Relaxed structures from a DFT study of these cases:
- Fe on Ga's site with added H near the interface of amorphous Al2O3 on amorphous InGaZnO4
- Fe on Ga's site near the interface of amorphous Al2O3 on amorphous InGaZnO4

They can include metastable forms and reference structures, such as a clean host or a free molecule. Learned potentials proposed many of the starting structures, and made any amorphous part.

A periodic cell (Al52FeGa19HIn20O158Zn20, charge +4, net moment 2 μB), relaxed in r2SCAN:
271
Lattice="11 0 0 0 11 0 0 0 25.6374" pbc="T T T"
Ga 8.276 3.738 0.089
O 7.578 9.479 0.204
O 0.278 9.913 0.221
In 2.611 3.976 0.487
Zn 3.509 0.564 0.671
O 5.725 7.202 0.659
Zn 6.853 0.164 0.755
In 9.415 9.11 1.021
Ga 5.702 5.314 1.067
In 3.609 7.548 1.069
O 1.427 7.742 1.136
O 5.808 3.233 1.155
O 9.003 5.216 1.169
In 0.02 6.16 1.196
O 3.853 5.407 1.34
Zn 0.09 2.893 1.592
O 9.13 3.012 1.614
O 3.321 9.874 1.645
O 0.274 0.98 1.692
O 3.02 2.209 1.669
Zn 1.448 9.661 1.82
O 0.939 4.479 2.204
O 5.769 0.312 2.411
O 8.729 10.65 2.425
O 9.621 7.538 2.498
Ga 5.778 2.156 2.571
O 6.392 5.569 2.86
Zn 8.422 5.867 3.016
Ga 10.308 0.309 3.089
O 4.283 7.743 3.09
Ga 2.83 2.045 3.471
Zn 8.852 2.925 3.545
O 0.355 9.751 3.469
In 4.219 9.923 3.543
O 1.004 6.72 3.671
O 7.17 2.131 3.783
O 4.585 2.726 3.903
Zn 4.947 4.745 3.926
Ga 10.704 7.996 3.939
Ga 1.309 4.894 3.988
In 7.318 10.952 4.107
Zn 2.824 7.145 4.196
O 2.887 0.423 4.306
O 9.38 4.584 4.29
In 5.997 7.362 4.28
O 1.64 3.046 4.412
O 10.093 1.519 4.474
O 5.976 9.425 4.525
O 3.183 5.232 4.582
O 7.909 6.91 4.937
Zn 1.511 10.194 5.031
O 2.86 8.832 5.112
O 8.756 10.121 5.413
Ga 5.697 2.491 5.5
O 6.152 4.298 5.531
Zn 0.093 2.998 5.649
O 10.631 8.156 5.74
O 6.572 0.969 5.927
O 0.822 4.949 5.933
In 8.27 5.024 5.964
O 5.034 6.855 6.123
In 2.763 4.083 6.369
In 9.723 0.594 6.459
In 8.628 8.288 6.483
O 4.15 2.423 6.637
Zn 0.235 6.58 6.743
O 0.778 10.786 6.742
In 3.775 8.277 6.895
Zn 2.75 0.943 6.965
O 9.705 2.68 7.066
O 1.508 2.546 7.173
Zn 5.637 5.377 7.27
O 4.106 10.393 7.256
O 9.322 6.382 7.365
In 6.302 10.851 7.606
O 1.656 7.707 7.68
O 7.014 8.858 7.686
O 7.419 4.419 7.801
Ga 0.775 9.347 7.916
O 8.372 0.482 8.105
O 3.941 4.568 8.106
In 8.046 2.597 8.564
Ga 4.332 2.671 8.607
O 10.047 9.155 8.599
O 6.014 1.896 8.722
In 0.196 3.067 8.707
Zn 8.46 5.593 8.982
O 4.108 8.3 8.998
O 3.279 1.125 9.065
Ga 3.822 10.207 9.148
O 5.875 6.091 9.205
O 1.9 9.773 9.417
In 6.233 8.126 9.456
O 10.902 1.198 9.572
O 9.562 4.069 9.716
Zn 2.122 7.64 9.681
O 5.659 10.306 9.765
Ga 4.396 5.286 9.903
In 9.341 10.941 9.899
Zn 1.627 0.603 10.073
O 1.474 4.071 10.062
Ga 9.825 8.01 10.074
O 8.176 7.144 10.195
O 0.262 6.936 10.312
O 4.293 3.486 10.415
Zn 6.065 1.143 10.547
O 8.03 1.533 10.528
O 3.243 6.488 10.788
Ga 2.631 3.202 11.231
In 10.995 5.105 11.223
O 9.675 9.427 11.283
O 2.125 1.507 11.675
O 3.423 9.135 11.862
In 9.039 2.573 11.96
O 5.433 6.028 11.997
Zn 7.563 6.323 11.977
Fe 4.32 7.413 11.957
O 5.798 8.431 12.201
O 5.254 1.122 12.255
O 10.847 3.393 12.34
O 8.27 4.599 12.4
Zn 4.994 10.267 12.55
O 2.854 4.276 12.729
O 10.103 0.839 12.841
H 2.112 4.882 12.937
Ga 0.911 1.236 13.026
Ga 9.797 9.037 13.092
O 8.329 7.786 13.188
O 0.552 8.249 13.304
Ga 2.211 9.133 13.265
O 0.498 5.526 13.391
O 3.475 7.135 13.391
Zn 4.492 4.913 13.467
Ga 5.972 1.985 13.678
O 7.845 2.152 13.754
O 5.964 3.806 13.878
Ga 6.779 8.432 13.921
O 1.618 10.759 13.88
Al 0.064 3.944 14.126
Al 7.792 4.105 14.054
O 6.322 10.196 14.128
O 1.017 2.465 14.327
Al 0.614 6.888 14.469
O 9.534 9.857 14.686
In 9.36 0.967 14.885
O 9.427 3.809 14.875
O 3.172 9.146 14.935
O 7.475 5.614 15.019
O 5.767 7.617 15.294
O 5.372 1.458 15.372
O 4.219 5.688 15.353
O 2.053 6.708 15.427
Al 3.751 7.495 15.378
O 10.28 7.163 15.567
Al 2.07 10.403 15.641
Al 6.216 10.936 15.731
O 3.133 3.399 15.796
O 0.729 4.289 15.938
Al 5.889 5.723 15.912
Al 2.495 5.036 16.031
Al 8.717 6.441 16.029
Al 1.468 2.511 16.061
Al 9.938 8.896 16.155
O 7.856 0.294 16.27
O 2.311 0.988 16.276
O 0.594 9.604 16.318
Al 4.638 2.759 16.417
O 8.254 8.177 16.355
O 10.568 1.872 16.465
Al 9.783 3.529 16.697
O 5.81 4.088 16.749
O 5.572 9.723 16.822
Al 6.611 8.225 16.993
O 8.927 5.117 17.197
O 8.095 2.777 17.279
O 3.925 7.657 17.272
O 6.649 6.397 17.429
O 2.801 10.137 17.609
Al 7.303 4.29 17.674
Al 7.923 1.129 17.829
O 2.51 5.243 17.789
O 4.332 1.934 17.921
Al 4.244 9.283 17.886
O 1.581 2.59 18.015
Al 1.058 9.575 18.042
Al 2.678 1.045 18.124
Al 2.763 6.86 18.38
O 10.202 9.075 18.422
O 10.358 3.501 18.482
O 1.408 7.942 18.548
Al 10.932 1.775 18.633
Al 1.195 4.3 18.643
O 6.498 0.515 18.669
O 0.942 0.197 18.783
O 9.376 0.784 18.751
O 6.821 8.512 18.751
O 0.148 5.732 18.87
Al 9.495 5.033 19.241
Al 7.253 6.782 19.187
O 8.99 6.826 19.337
Al 10.736 7.421 19.253
O 7.501 4.738 19.363
Al 5.127 1.497 19.474
Al 9.506 10.25 19.616
O 4.598 9.328 19.65
Al 6.421 9.969 19.832
O 3.396 0.839 19.862
O 3.513 6.718 19.96
O 1.929 4.237 20.326
O 0.5 1.901 20.418
O 5.982 2.822 20.423
O 5.996 6.401 20.385
O 8.041 10.178 20.526
Al 1.006 0.181 20.695
Al 6.171 4.635 20.8
Al 4.887 7.758 20.778
O 2.093 9.744 20.823
O 5.626 0.361 20.928
O 9.808 4.668 20.956
O 0.158 7.467 20.969
O 10.499 10.303 21.024
Al 3.775 10.434 20.972
Al 2.987 5.463 21.082
Al 1.325 2.998 21.465
O 6.235 8.8 21.486
O 4.414 4.566 21.662
Al 6.593 1.72 21.76
Al 0.097 5.78 21.816
Al 1.69 8.162 21.761
O 3.645 8.283 22
Al 7.648 9.594 22.145
O 8.253 2.304 22.25
O 1.871 6.292 22.159
O 7.208 4.827 22.304
Al 8.887 4.143 22.396
O 1.006 0.443 22.513
O 2.715 2.425 22.471
O 0.513 3.999 22.633
Al 10.642 10.199 22.829
O 3.886 10.928 22.771
Al 4.151 3.338 22.91
O 9.106 9.056 22.979
O 7.119 0.107 23.103
O 5.609 2.332 23.133
O 9.85 5.981 23.066
Al 2.469 0.839 23.298
O 0.792 8.832 23.267
O 5.066 6.49 23.587
Al 4.168 7.95 23.631
Al 6.604 5.774 23.68
Al 5.378 10.862 23.74
Al 8.475 1.361 23.768
Al 9.325 7.457 23.766
O 9.963 0.455 24.14
O 9.324 3.679 24.166
O 7.623 7.154 24.204
O 5.396 9.153 24.238
Al 0.104 3.958 24.311
O 4.066 3.459 24.677
O 2.862 8.084 24.775
O 2.125 0.542 24.96
Al 5.694 2.619 25.035
Al 1.07 8.396 25.006
O 6.686 4.635 25.087
O 7.525 1.958 25.186
O 1.018 5.14 25.242
Al 6.574 8.213 25.175
O 5.208 0.799 25.264
O 0.534 2.565 25.303
O 10.285 7.639 25.261
Al 0.393 0.742 25.442

A periodic cell (Al52FeGa19HIn20O158Zn20, charge +2, net moment 2 μB), relaxed in r2SCAN:
271
Lattice="11 0 0 0 11 0 0 0 25.6374" pbc="T T T"
O 7.575 9.5 0.222
O 0.283 9.936 0.238
Ga 8.31 3.768 0.307
In 2.583 3.959 0.499
Zn 6.97 0.276 0.7
Zn 3.56 0.556 0.679
O 5.707 7.2 0.66
In 9.415 9.115 1.035
Ga 5.699 5.312 1.065
O 8.979 5.338 1.106
In 3.58 7.525 1.079
O 1.399 7.741 1.145
O 5.852 3.246 1.171
In 10.956 6.161 1.163
O 3.845 5.394 1.342
O 9.09 2.67 1.604
Zn 10.992 2.913 1.634
O 3.332 9.856 1.629
O 0.419 0.989 1.748
O 3.099 2.211 1.663
Zn 1.456 9.669 1.841
O 0.933 4.487 2.183
O 5.82 0.315 2.373
O 8.769 10.65 2.434
O 9.63 7.576 2.521
Ga 5.76 2.15 2.572
O 6.382 5.571 2.863
Zn 8.44 5.849 2.945
Ga 10.34 0.342 3.072
O 4.269 7.729 3.091
Ga 2.819 2.038 3.451
Zn 8.823 2.917 3.482
O 0.372 9.764 3.49
In 4.24 9.912 3.521
O 1.013 6.726 3.711
O 7.124 2.156 3.834
O 4.568 2.725 3.902
Zn 4.938 4.733 3.925
Ga 1.31 4.891 3.975
Ga 10.716 8.012 3.953
In 7.335 10.958 4.093
Zn 2.832 7.141 4.238
O 2.906 0.41 4.267
O 9.363 4.564 4.269
In 6.004 7.348 4.261
O 1.62 3.035 4.378
O 10.086 1.506 4.489
O 5.999 9.414 4.483
O 3.176 5.219 4.583
O 7.909 6.911 4.939
Zn 1.544 10.208 5.034
O 2.887 8.841 5.128
O 8.744 10.102 5.418
Ga 5.713 2.477 5.481
O 6.133 4.3 5.535
Zn 0.083 2.988 5.628
O 10.634 8.158 5.76
O 6.562 0.939 5.93
O 0.82 4.928 5.93
In 8.248 5.021 5.934
O 5.028 6.853 6.101
In 2.772 4.079 6.383
In 9.736 0.566 6.45
In 8.619 8.275 6.489
O 4.157 2.404 6.62
Zn 0.232 6.563 6.728
O 0.788 10.773 6.742
In 3.801 8.275 6.912
Zn 2.766 0.944 6.992
O 9.723 2.646 7.073
O 1.51 2.529 7.154
Zn 5.605 5.365 7.274
O 4.106 10.389 7.272
O 9.32 6.368 7.357
In 6.302 10.847 7.621
O 1.674 7.687 7.669
O 7.016 8.854 7.709
O 7.434 4.39 7.776
Ga 0.789 9.325 7.905
O 8.382 0.463 8.101
O 3.946 4.55 8.114
In 8.058 2.58 8.544
Ga 4.346 2.7 8.596
O 10.056 9.143 8.587
O 6.023 1.901 8.704
In 0.205 3.035 8.698
Zn 8.444 5.575 8.965
O 4.136 8.308 9.02
O 3.288 1.138 9.075
O 5.907 6.094 9.14
Ga 3.825 10.206 9.168
O 1.906 9.764 9.399
In 6.249 8.127 9.496
O 10.91 1.177 9.588
O 9.57 4.052 9.713
Zn 2.152 7.572 9.65
O 5.662 10.333 9.773
In 9.34 10.93 9.896
Ga 9.827 7.986 10.047
Zn 1.637 0.58 10.083
O 1.486 4.01 10.059
Ga 4.541 5.303 10.086
O 8.185 7.126 10.185
O 0.257 6.913 10.286
O 4.346 3.456 10.423
Zn 6.05 1.181 10.539
O 8.029 1.526 10.518
O 3.209 6.447 10.771
Ga 2.678 3.176 11.219
In 0.04 5.087 11.199
O 9.674 9.404 11.262
O 2.133 1.49 11.684
O 5.43 5.968 11.832
In 9.026 2.596 11.935
Zn 7.489 6.293 11.937
Fe 4.29 7.463 11.914
O 3.399 9.21 11.861
O 5.822 8.447 12.12
O 5.25 1.145 12.251
O 10.84 3.396 12.335
O 8.248 4.589 12.393
Zn 4.992 10.274 12.494
O 2.887 4.227 12.737
O 10.09 0.87 12.828
H 2.143 4.833 12.926
Ga 0.903 1.242 13.022
Ga 9.778 8.977 13.055
O 8.312 7.748 13.176
O 0.555 8.241 13.291
Ga 2.209 9.158 13.256
Zn 4.516 5.016 13.398
O 0.527 5.51 13.378
O 3.547 7.136 13.388
Ga 5.943 2.018 13.674
O 7.822 2.163 13.746
Ga 6.735 8.424 13.841
O 5.94 3.836 13.895
O 1.561 10.756 13.907
Al 7.779 4.102 14.047
Al 0.06 3.942 14.113
O 6.304 10.188 14.108
O 1.019 2.471 14.325
Al 0.634 6.875 14.444
O 9.514 9.856 14.619
In 9.343 0.975 14.857
O 9.424 3.811 14.863
O 7.471 5.6 15.027
O 3.125 9.138 14.951
Al 3.732 7.479 15.335
O 5.777 7.613 15.274
O 5.365 1.461 15.372
O 4.208 5.677 15.367
O 2.035 6.696 15.446
O 10.264 7.152 15.504
Al 2.03 10.39 15.66
Al 6.209 10.931 15.706
O 3.116 3.388 15.82
Al 5.878 5.711 15.904
O 0.707 4.28 15.95
Al 2.493 5.033 16.036
Al 8.712 6.436 16.018
Al 9.921 8.882 16.049
Al 1.455 2.506 16.064
O 7.854 0.287 16.251
O 2.287 0.979 16.287
O 0.534 9.606 16.347
Al 4.63 2.755 16.425
O 8.275 8.175 16.375
O 10.559 1.867 16.453
Al 9.796 3.535 16.684
O 5.803 4.081 16.763
O 5.56 9.724 16.805
Al 6.606 8.224 16.968
O 8.933 5.12 17.193
O 8.1 2.775 17.261
O 3.919 7.651 17.257
O 6.651 6.395 17.416
O 2.769 10.123 17.612
Al 7.308 4.285 17.666
Al 7.926 1.125 17.814
O 2.499 5.237 17.798
O 4.324 1.926 17.929
Al 4.225 9.277 17.866
O 1.567 2.592 18.023
Al 2.661 1.043 18.133
Al 1.016 9.569 18.076
Al 2.757 6.862 18.37
O 10.35 3.506 18.484
Al 10.925 1.782 18.647
O 1.401 7.935 18.561
O 10.223 9.086 18.551
O 6.5 0.517 18.652
Al 1.183 4.305 18.653
O 6.808 8.511 18.732
O 0.934 0.206 18.799
O 9.37 0.794 18.758
O 0.139 5.741 18.888
Al 9.486 5.039 19.24
Al 7.238 6.785 19.178
O 8.974 6.824 19.345
Al 10.721 7.431 19.29
O 7.505 4.724 19.358
Al 5.134 1.499 19.484
O 4.577 9.317 19.634
Al 9.5 10.28 19.664
Al 6.407 9.961 19.82
O 3.361 0.857 19.87
O 3.498 6.718 19.955
O 1.916 4.24 20.339
O 0.492 1.917 20.428
O 5.98 6.382 20.364
O 6.007 2.792 20.457
O 8.018 10.194 20.532
Al 1.013 0.197 20.712
Al 6.173 4.614 20.808
Al 4.877 7.751 20.771
O 2.089 9.748 20.838
O 5.581 0.34 20.886
O 9.808 4.695 20.958
O 0.134 7.471 21.012
Al 3.781 10.453 20.963
Al 2.978 5.468 21.083
O 10.484 10.364 21.074
Al 1.325 2.998 21.482
O 6.234 8.778 21.461
O 4.407 4.569 21.647
Al 6.617 1.653 21.832
Al 0.086 5.782 21.837
Al 1.683 8.178 21.785
O 3.638 8.258 22.011
O 1.857 6.286 22.169
Al 7.613 9.623 22.159
O 8.281 2.344 22.255
O 7.209 4.859 22.311
Al 8.887 4.194 22.4
O 1.026 0.482 22.523
O 2.722 2.455 22.493
O 0.483 3.987 22.646
O 3.886 10.933 22.769
Al 4.162 3.37 22.929
Al 10.633 10.255 22.87
O 7.001 0.108 23.02
O 9.089 9.088 22.998
O 5.627 2.397 23.136
O 9.807 5.944 23.101
Al 2.49 0.86 23.311
O 0.792 8.873 23.279
O 5.043 6.45 23.596
Al 4.16 7.919 23.645
Al 6.598 5.773 23.711
Al 9.297 7.47 23.768
Al 5.365 10.839 23.762
Al 8.722 1.732 23.878
O 10.024 0.549 24.185
O 9.336 3.551 24.207
O 7.596 7.18 24.198
Al 0.121 3.956 24.336
O 5.373 9.132 24.256
O 4.073 3.486 24.694
O 2.843 8.062 24.776
O 2.16 0.548 24.971
Al 5.728 2.652 25.026
Al 1.058 8.412 25.018
O 6.71 4.624 25.1
O 5.214 0.821 25.249
O 7.519 1.969 25.186
O 1.012 5.173 25.221
O 10.285 7.679 25.233
Al 6.57 8.233 25.208
O 0.609 2.599 25.353
Al 0.456 0.766 25.504

A periodic cell (Al52FeGa19HIn20O158Zn20, charge +1, net moment 1 μB), relaxed in r2SCAN:
271
Lattice="11 0 0 0 11 0 0 0 25.6374" pbc="T T T"
O 7.578 9.493 0.222
O 0.288 9.932 0.242
Ga 8.308 3.764 0.309
In 2.58 3.955 0.492
Zn 6.961 0.266 0.694
Zn 3.56 0.55 0.679
O 5.713 7.196 0.667
In 9.418 9.11 1.043
Ga 5.697 5.306 1.07
O 8.974 5.337 1.102
In 3.581 7.521 1.079
O 1.397 7.735 1.139
O 5.852 3.237 1.174
In 10.953 6.158 1.164
O 3.843 5.391 1.324
O 3.092 2.21 1.649
O 9.087 2.67 1.607
Zn 10.99 2.908 1.637
O 3.342 9.835 1.608
O 0.413 0.985 1.748
Zn 1.465 9.659 1.846
O 0.928 4.486 2.181
O 5.824 0.306 2.363
O 8.781 10.633 2.447
O 9.635 7.565 2.525
Ga 5.78 2.139 2.578
O 6.382 5.559 2.866
Zn 8.439 5.84 2.949
Ga 10.353 0.328 3.085
O 4.268 7.715 3.093
Ga 2.824 2.032 3.44
Zn 8.831 2.903 3.493
O 0.385 9.751 3.495
In 4.251 9.895 3.506
O 1.029 6.728 3.71
O 7.139 2.128 3.839
O 4.574 2.705 3.898
Zn 4.954 4.713 3.947
Ga 1.317 4.888 3.971
Ga 10.72 8.002 3.961
In 7.345 10.944 4.109
O 2.896 0.38 4.197
O 9.349 4.562 4.265
Zn 2.846 7.135 4.272
In 6.003 7.334 4.273
O 1.621 3.025 4.366
O 10.091 1.494 4.494
O 6.009 9.398 4.465
O 3.182 5.205 4.571
O 7.906 6.909 4.959
Zn 1.57 10.199 5.043
O 2.919 8.838 5.147
O 8.748 10.093 5.441
Ga 5.692 2.45 5.504
O 6.131 4.269 5.543
Zn 0.089 2.977 5.633
O 10.627 8.145 5.762
O 6.536 0.904 5.931
O 0.821 4.921 5.911
In 8.245 5.016 5.942
O 5.024 6.842 6.108
In 2.772 4.06 6.372
In 9.741 0.56 6.471
In 8.619 8.271 6.531
O 4.13 2.364 6.609
Zn 0.236 6.553 6.727
O 0.795 10.764 6.737
In 3.832 8.28 6.95
Zn 2.74 0.93 7.066
O 9.714 2.645 7.064
O 1.489 2.525 7.152
Zn 5.602 5.371 7.312
O 4.09 10.382 7.319
O 9.333 6.352 7.362
O 1.684 7.682 7.656
In 6.289 10.845 7.655
O 7.43 4.403 7.78
O 7.014 8.846 7.765
Ga 0.795 9.32 7.914
O 8.376 0.466 8.109
O 3.939 4.534 8.069
In 8.063 2.59 8.55
Ga 4.337 2.721 8.596
O 10.052 9.13 8.571
O 6.023 1.936 8.686
In 0.202 3.023 8.713
Zn 8.447 5.572 8.978
O 3.279 1.159 9.095
O 4.155 8.309 9.066
O 5.912 6.104 9.168
Ga 3.815 10.196 9.235
O 1.895 9.767 9.392
O 10.914 1.145 9.556
Zn 2.161 7.489 9.609
In 6.269 8.147 9.6
O 9.559 4.024 9.711
O 5.659 10.389 9.771
In 9.328 10.931 9.911
Ga 9.837 7.984 10.046
Zn 1.633 0.562 10.117
O 1.487 3.995 10.062
Ga 4.598 5.328 10.194
O 8.212 7.108 10.195
O 0.258 6.895 10.257
O 4.357 3.471 10.42
Zn 6.037 1.238 10.532
O 8.026 1.532 10.521
O 3.181 6.4 10.758
Ga 2.693 3.183 11.228
In 0.077 5.099 11.216
O 9.688 9.4 11.259
O 2.125 1.504 11.69
Fe 4.283 7.584 11.787
O 3.412 9.349 11.781
In 9.027 2.611 11.932
O 5.44 5.99 11.88
Zn 7.476 6.287 11.947
O 5.925 8.519 11.973
O 5.242 1.202 12.241
O 10.839 3.411 12.335
O 8.248 4.586 12.396
Zn 5.02 10.313 12.429
O 10.093 0.884 12.819
O 2.905 4.216 12.758
H 2.16 4.824 12.938
Ga 0.92 1.194 13.036
Ga 9.809 8.953 13.055
O 8.328 7.739 13.182
O 0.571 8.232 13.293
Ga 2.331 9.056 13.272
Zn 4.506 5.115 13.385
O 0.556 5.497 13.398
O 3.462 7.326 13.413
Ga 5.919 2.063 13.671
O 7.806 2.172 13.739
Ga 6.714 8.429 13.755
O 5.928 3.873 13.913
O 1.574 10.694 13.874
Al 7.774 4.103 14.047
Al 0.064 3.928 14.112
O 6.284 10.189 14.073
O 1.003 2.443 14.332
Al 0.656 6.877 14.447
O 9.518 9.865 14.602
In 9.332 0.985 14.842
O 9.425 3.794 14.861
O 7.486 5.592 15.037
O 3.153 9.193 15.049
O 5.804 7.615 15.24
O 4.195 5.691 15.345
Al 3.706 7.491 15.279
O 5.353 1.47 15.363
O 2.01 6.705 15.513
O 10.264 7.153 15.487
Al 1.994 10.399 15.628
Al 6.193 10.929 15.669
O 3.105 3.388 15.828
Al 5.872 5.72 15.875
O 0.7 4.266 15.96
Al 2.492 5.039 16.041
Al 8.716 6.446 16.017
Al 9.923 8.883 16.019
Al 1.45 2.502 16.07
O 7.835 0.3 16.229
O 2.27 0.969 16.294
Al 4.625 2.76 16.422
O 8.293 8.182 16.395
O 0.52 9.617 16.361
O 10.548 1.861 16.469
Al 9.798 3.538 16.68
O 5.787 4.094 16.762
O 5.569 9.733 16.795
Al 6.606 8.228 16.939
O 8.944 5.128 17.194
O 8.091 2.788 17.255
O 3.94 7.645 17.257
O 6.658 6.394 17.401
Al 7.302 4.307 17.646
O 2.768 10.141 17.679
Al 7.915 1.132 17.795
O 2.504 5.227 17.808
Al 4.224 9.278 17.841
O 4.318 1.925 17.927
O 1.563 2.586 18.03
Al 2.656 1.033 18.136
Al 1.019 9.57 18.086
Al 2.763 6.864 18.35
O 10.346 3.508 18.486
Al 10.914 1.781 18.637
O 1.401 7.928 18.558
O 10.234 9.088 18.585
O 6.498 0.524 18.651
Al 1.181 4.301 18.653
O 6.801 8.513 18.717
O 0.912 0.208 18.813
O 9.352 0.799 18.755
O 0.14 5.738 18.902
Al 9.482 5.04 19.232
Al 7.235 6.793 19.161
O 7.499 4.726 19.348
O 8.971 6.825 19.347
Al 10.722 7.433 19.291
Al 5.13 1.504 19.479
O 4.579 9.323 19.628
Al 9.498 10.29 19.666
Al 6.404 9.964 19.803
O 3.355 0.874 19.883
O 3.494 6.721 19.948
O 1.916 4.237 20.341
O 0.479 1.922 20.433
O 5.98 6.387 20.355
O 6.003 2.796 20.457
O 8.012 10.189 20.526
Al 1.002 0.203 20.714
Al 6.175 4.62 20.796
Al 4.872 7.757 20.754
O 2.083 9.753 20.844
O 5.58 0.343 20.884
O 9.8 4.696 20.957
O 0.13 7.474 21.017
Al 3.777 10.459 20.952
Al 2.976 5.471 21.074
O 10.47 10.38 21.087
Al 1.323 2.997 21.481
O 6.227 8.775 21.463
O 4.407 4.575 21.644
Al 6.613 1.653 21.825
Al 0.081 5.781 21.831
Al 1.681 8.177 21.783
O 3.635 8.249 22.008
O 1.854 6.282 22.165
Al 7.609 9.62 22.151
O 8.278 2.341 22.254
O 7.207 4.858 22.308
Al 8.884 4.191 22.397
O 1.023 0.485 22.528
O 2.72 2.457 22.496
O 0.476 3.984 22.645
O 3.884 10.929 22.766
Al 4.164 3.372 22.923
Al 10.63 10.255 22.874
O 7 0.105 23.018
O 9.082 9.085 22.998
O 5.627 2.397 23.134
O 9.807 5.941 23.102
Al 2.491 0.859 23.31
O 0.789 8.873 23.28
O 5.041 6.444 23.609
Al 4.159 7.914 23.64
Al 6.596 5.767 23.712
Al 9.296 7.468 23.767
Al 5.363 10.833 23.755
Al 8.717 1.727 23.877
O 10.019 0.544 24.189
O 9.33 3.547 24.206
O 7.596 7.173 24.199
Al 0.115 3.952 24.334
O 5.373 9.127 24.256
O 4.073 3.483 24.69
O 2.842 8.056 24.771
O 2.16 0.548 24.971
Al 5.726 2.648 25.025
Al 1.058 8.409 25.018
O 6.707 4.616 25.099
O 5.21 0.816 25.241
O 7.516 1.962 25.186
O 1.006 5.169 25.219
O 10.281 7.678 25.233
Al 6.57 8.227 25.208
O 0.603 2.596 25.352
Al 0.456 0.762 25.507
